Relaxed surfaces of NaY11C6 (P3m1)

Miller indices refer to the conventional cell with roughly a = 3.6 Å, c = 37.1 Å. A slab's termination, or an adsorbate's site, needn't be the most stable one. Unless it was free, the lattice is the bulk crystal's, which may come from another functional.

A (0001) slab (6 C, 1 Na and 11 Y atoms, net moment 2.5 μB), relaxed in r2SCAN with the first 13 atoms held:
18
Lattice="3.6263 0 0 -1.8131 3.1405 0 0 0 48.9424" pbc="T T F"
C 0 0 12.327
Y 1.813 1.047 13.964
C 0 2.094 15.517
Y 0 0 16.689
Y 0 2.094 20.235
C 0 0 21.585
Y 1.813 1.047 22.916
Y 0 0 26.369
C 1.813 1.047 27.712
Y 0 2.094 29.05
Y 1.813 1.047 32.497
C 0 2.094 33.837
Y 0 0 35.178
Na 0 0 7.928
Y 0 2.094 11.22
Y 0 2.094 38.625
C 0 0 39.976
Y 1.813 1.047 41.289

A (10-12) slab (24 C, 4 Na and 44 Y atoms, net moment 8.4 μB), relaxed in r2SCAN with the first 24 atoms held:
72
Lattice="3.6263 0 0 0 37.4938 0 0 0 27.8071" pbc="T T F"
Na 0 35.309 12.335
Y 1.813 4.215 12.36
Y 0 10.573 12.379
Y 1.813 16.796 12.374
Y 0 23.013 12.369
Y 1.813 29.227 12.363
C 0 2.426 13.118
Y 0 6.726 13.849
Y 1.813 25.48 13.85
Y 0 31.684 13.842
Y 1.813 13.041 13.86
Y 0 19.263 13.855
Y 1.813 1.162 13.965
C 1.813 5.396 14.684
C 0 11.553 14.669
C 1.813 17.769 14.663
C 0 23.983 14.657
C 1.813 30.21 14.654
Na 1.813 34.783 15.431
Y 0 3.689 15.456
Y 1.813 10.047 15.475
Y 0 16.27 15.47
Y 1.813 22.487 15.465
Y 0 28.701 15.459
Y 0 7.7 7.71
Y 1.813 26.494 7.744
Y 0 32.535 7.654
Y 1.813 14.116 7.807
Y 0 20.32 7.778
C 1.813 6.559 8.504
C 1.813 31.337 8.536
C 0 12.8 8.622
C 1.813 19.015 8.6
C 0 25.205 8.587
Na 1.813 35.692 9.132
Y 0 17.395 9.233
Y 1.813 23.589 9.227
Y 0 29.709 9.244
Y 1.813 11.202 9.266
Y 0 4.743 9.352
C 1.813 3.182 10.159
Y 0 1.79 10.776
Y 1.813 7.296 10.776
Y 0 13.635 10.846
Y 1.813 19.834 10.823
Y 0 26.042 10.806
Y 1.813 32.201 10.757
C 0 30.73 11.543
C 0 5.987 11.572
C 1.813 12.075 11.579
C 0 18.295 11.578
C 1.813 24.51 11.572
C 1.813 1.873 16.246
Y 1.813 6.131 17.031
Y 0 12.533 17.008
Y 1.813 18.732 17.017
Y 0 24.949 17.01
Y 1.813 31.126 16.955
Y 0 0.623 17.08
C 0 4.691 17.655
C 1.813 10.918 17.682
C 0 17.119 17.675
C 1.813 23.338 17.671
C 0 29.571 17.661
Y 1.813 3.191 18.466
Y 0 9.631 18.494
Y 1.813 15.817 18.506
Y 0 22.036 18.504
Y 1.813 28.235 18.475
Na 0 34.519 18.607
C 0 1.351 19.345
Y 1.813 0.292 20.223

A (0001) slab (6 C, 1 Na and 11 Y atoms, net moment 2.5 μB), relaxed in r2SCAN with the first 12 atoms held:
18
Lattice="3.6263 0 0 -1.8131 3.1405 0 0 0 48.7184" pbc="T T F"
Y 0 0 13.785
C 1.813 1.047 15.127
Y 0 2.094 16.465
Y 1.813 1.047 19.913
C 0 2.094 21.252
Y 0 0 22.593
Y 0 2.094 26.038
C 0 0 27.391
Y 1.813 1.047 28.708
Na 0 0 32.029
Y 0 2.094 35.602
C 0 0 36.706
Y 0 2.094 7.675
C 0 0 8.988
Y 1.813 1.047 10.339
Y 1.813 1.047 38.304
C 0 2.094 39.933
Y 0 0 41.033

A (10-13) slab (24 C, 4 Na and 44 Y atoms, net moment 8.8 μB), relaxed in r2SCAN with the first 36 atoms held:
72
Lattice="3.6263 0 0 1.8131 38.1458 0 0 0 29.6565" pbc="T T F"
C 1.813 18.069 11.878
C 1.813 2.126 12.135
Y 1.813 10.306 12.06
Y 3.626 32.004 12.189
C 3.626 24.262 12.376
Y 3.626 16.509 12.561
Y 3.626 0.797 12.877
C 1.813 30.47 12.878
Y 1.813 22.706 13.06
Y 1.813 6.353 13.213
Y 3.626 28.9 13.558
Y 3.626 12.645 13.736
C 3.626 4.959 13.938
Na 1.813 34.964 14.023
Y 1.813 18.848 14.237
C 1.813 11.097 14.422
Y 1.813 3.195 14.568
Y 3.626 25.044 14.736
C 3.626 17.293 14.921
Y 3.626 9.53 15.103
C 3.626 1.35 15.178
Y 1.813 31.228 15.232
C 1.813 23.487 15.419
Y 1.813 15.733 15.604
Y 1.813 0.021 15.92
C 3.626 29.694 15.921
Y 3.626 21.93 16.103
Y 3.626 5.577 16.256
Y 1.813 28.124 16.601
Y 1.813 11.87 16.779
C 1.813 4.183 16.981
Na 3.626 34.188 17.067
Y 3.626 18.072 17.28
C 3.626 10.321 17.465
Y 3.626 2.419 17.612
Y 1.813 24.269 17.779
Y 3.626 14.146 7.791
Y 1.813 20.375 8.253
C 1.813 12.755 8.506
Y 3.626 26.549 8.731
C 3.626 19.009 8.967
Y 3.626 11.152 9.089
Y 1.813 32.572 9.124
Y 1.813 17.344 9.473
C 1.813 25.195 9.461
C 3.626 31.311 9.913
Y 3.626 23.531 9.97
Y 3.626 7.009 10.172
Y 1.813 29.632 10.495
Y 1.813 13.487 10.779
Na 3.626 35.623 10.838
C 1.813 5.781 10.916
Y 3.626 19.657 11.25
C 3.626 11.88 11.398
Y 3.626 3.86 11.56
Y 1.813 25.848 11.742
C 1.813 16.417 17.859
Y 1.813 8.947 18.198
C 1.813 0.557 18.26
Y 3.626 30.428 18.284
C 3.626 22.611 18.358
Y 3.626 15.069 18.584
C 1.813 28.82 18.866
Y 1.813 37.389 18.996
Y 1.813 21.264 19.093
Y 1.813 4.741 19.342
Y 3.626 27.421 19.569
C 3.626 3.289 19.872
Na 1.813 33.7 20.221
Y 1.813 1.709 20.568
C 1.813 37.967 21.306
Y 3.626 36.84 22.104

A (10-11) slab (24 C, 4 Na and 44 Y atoms, net moment 9.8 μB), relaxed in r2SCAN with the first 30 atoms held:
72
Lattice="3.6263 0 0 1.8131 37.0972 0 0 0 29.1599" pbc="T T F"
Y 3.626 12.104 12.122
Y 1.813 27.081 12.344
Y 1.813 5.766 12.635
C 1.813 31.863 12.751
Y 3.626 20.887 12.869
Na 1.813 36.484 13.143
C 3.626 25.657 13.274
Y 1.813 14.687 13.392
C 3.626 4.047 13.539
Y 3.626 30.425 13.679
C 1.813 19.466 13.798
Y 3.626 8.393 13.908
Y 1.813 24.234 14.204
C 3.626 13.271 14.323
Y 1.813 2.858 14.489
Y 3.626 18.039 14.728
C 1.813 7.137 14.852
Y 1.813 32.997 14.948
Y 1.813 11.838 15.252
Y 3.626 26.816 15.474
Y 3.626 5.501 15.764
C 3.626 31.597 15.88
Y 1.813 20.621 15.998
Na 3.626 36.218 16.272
C 1.813 25.391 16.403
Y 3.626 14.421 16.522
C 1.813 3.781 16.668
Y 1.813 30.16 16.808
C 3.626 19.2 16.928
Y 1.813 8.128 17.038
Y 3.626 8.721 7.606
C 1.813 7.752 8.565
Y 1.813 33.307 8.712
Y 3.626 27.259 9.271
Y 3.626 5.987 9.597
C 3.626 32.185 9.693
Y 1.813 21.079 9.805
Na 3.626 36.584 9.916
C 1.813 26.043 10.217
Y 3.626 14.836 10.326
C 1.813 4.532 10.527
Y 1.813 30.627 10.536
C 3.626 19.85 10.742
Y 1.813 8.651 10.794
Y 3.626 24.491 11.012
Y 3.626 3.195 11.278
C 1.813 13.64 11.285
Y 1.813 18.299 11.531
C 3.626 7.432 11.681
Y 3.626 33.249 11.828
Y 3.626 23.925 17.285
C 1.813 13.011 17.455
Y 3.626 2.628 17.645
C 3.626 6.741 17.826
Y 1.813 17.728 17.805
Y 3.626 32.696 18.102
Y 3.626 11.552 18.308
Y 1.813 26.5 18.661
Y 1.813 5.343 18.79
C 1.813 31.199 18.933
Y 3.626 20.297 19.184
C 3.626 24.938 19.429
Na 1.813 36.27 19.463
Y 1.813 14.141 19.676
C 3.626 3.585 19.824
Y 3.626 29.928 19.845
C 1.813 18.73 19.952
Y 1.813 23.703 20.355
C 3.626 12.535 20.493
Y 1.813 2.608 20.795
Y 3.626 17.505 20.883
Y 1.813 11.385 21.382

A (10-10) slab (24 C, 4 Na and 44 Y atoms, net moment 8.5 μB), relaxed in r2SCAN with the first 41 atoms held:
72
Lattice="3.6263 0 0 0 36.964 0 0 0 32.0491" pbc="T T F"
Y 1.813 6.232 12.884
Y 1.813 15.184 12.884
C 1.813 19.98 12.884
Y 1.813 24.766 12.884
Y 1.813 33.561 12.884
C 0 4.595 13.931
Y 0 8.957 13.931
C 0 13.853 13.931
Y 0 18.638 13.931
Y 0 27.446 13.931
C 0 32.244 13.931
Na 0 36.882 13.931
Y 1.813 3.491 14.978
C 1.813 7.785 14.978
Y 1.813 12.503 14.978
Y 1.813 21.318 14.978
C 1.813 26.105 14.978
Y 1.813 30.891 14.978
Y 0 6.232 16.025
Y 0 15.184 16.025
C 0 19.98 16.025
Y 0 24.766 16.025
Y 0 33.561 16.025
C 1.813 4.595 17.071
Y 1.813 8.957 17.071
C 1.813 13.853 17.071
Y 1.813 18.638 17.071
Y 1.813 27.446 17.071
C 1.813 32.244 17.071
Na 1.813 36.882 17.071
Y 0 3.491 18.118
C 0 7.785 18.118
Y 0 12.503 18.118
Y 0 21.318 18.118
C 0 26.105 18.118
Y 0 30.891 18.118
Y 1.813 6.232 19.165
Y 1.813 15.184 19.165
C 1.813 19.98 19.165
Y 1.813 24.766 19.165
Y 1.813 33.561 19.165
Y 0 8.643 7.54
C 1.813 7.832 8.65
Y 0 6.19 9.836
Y 0 33.344 9.785
Y 1.813 8.967 10.742
Na 1.813 36.716 10.715
C 1.813 4.839 10.899
Y 1.813 27.34 10.862
C 1.813 32.306 10.855
Y 0 3.555 11.756
C 0 7.88 11.765
Y 0 30.829 11.83
Y 0 21.138 11.863
C 0 26.221 11.917
C 0 32.14 20.133
Na 0 0.191 20.222
C 0 4.58 20.236
C 0 13.798 20.233
Y 0 18.602 20.174
Y 0 27.454 20.278
C 1.813 25.974 21.198
Y 1.813 30.973 21.168
Y 1.813 3.631 21.267
Y 1.813 12.501 21.274
Y 1.813 21.295 21.313
C 0 19.813 22.22
Y 0 24.823 22.23
Y 0 15.251 22.292
C 1.813 13.779 23.288
Y 1.813 18.682 23.268
Y 0 12.776 24.348
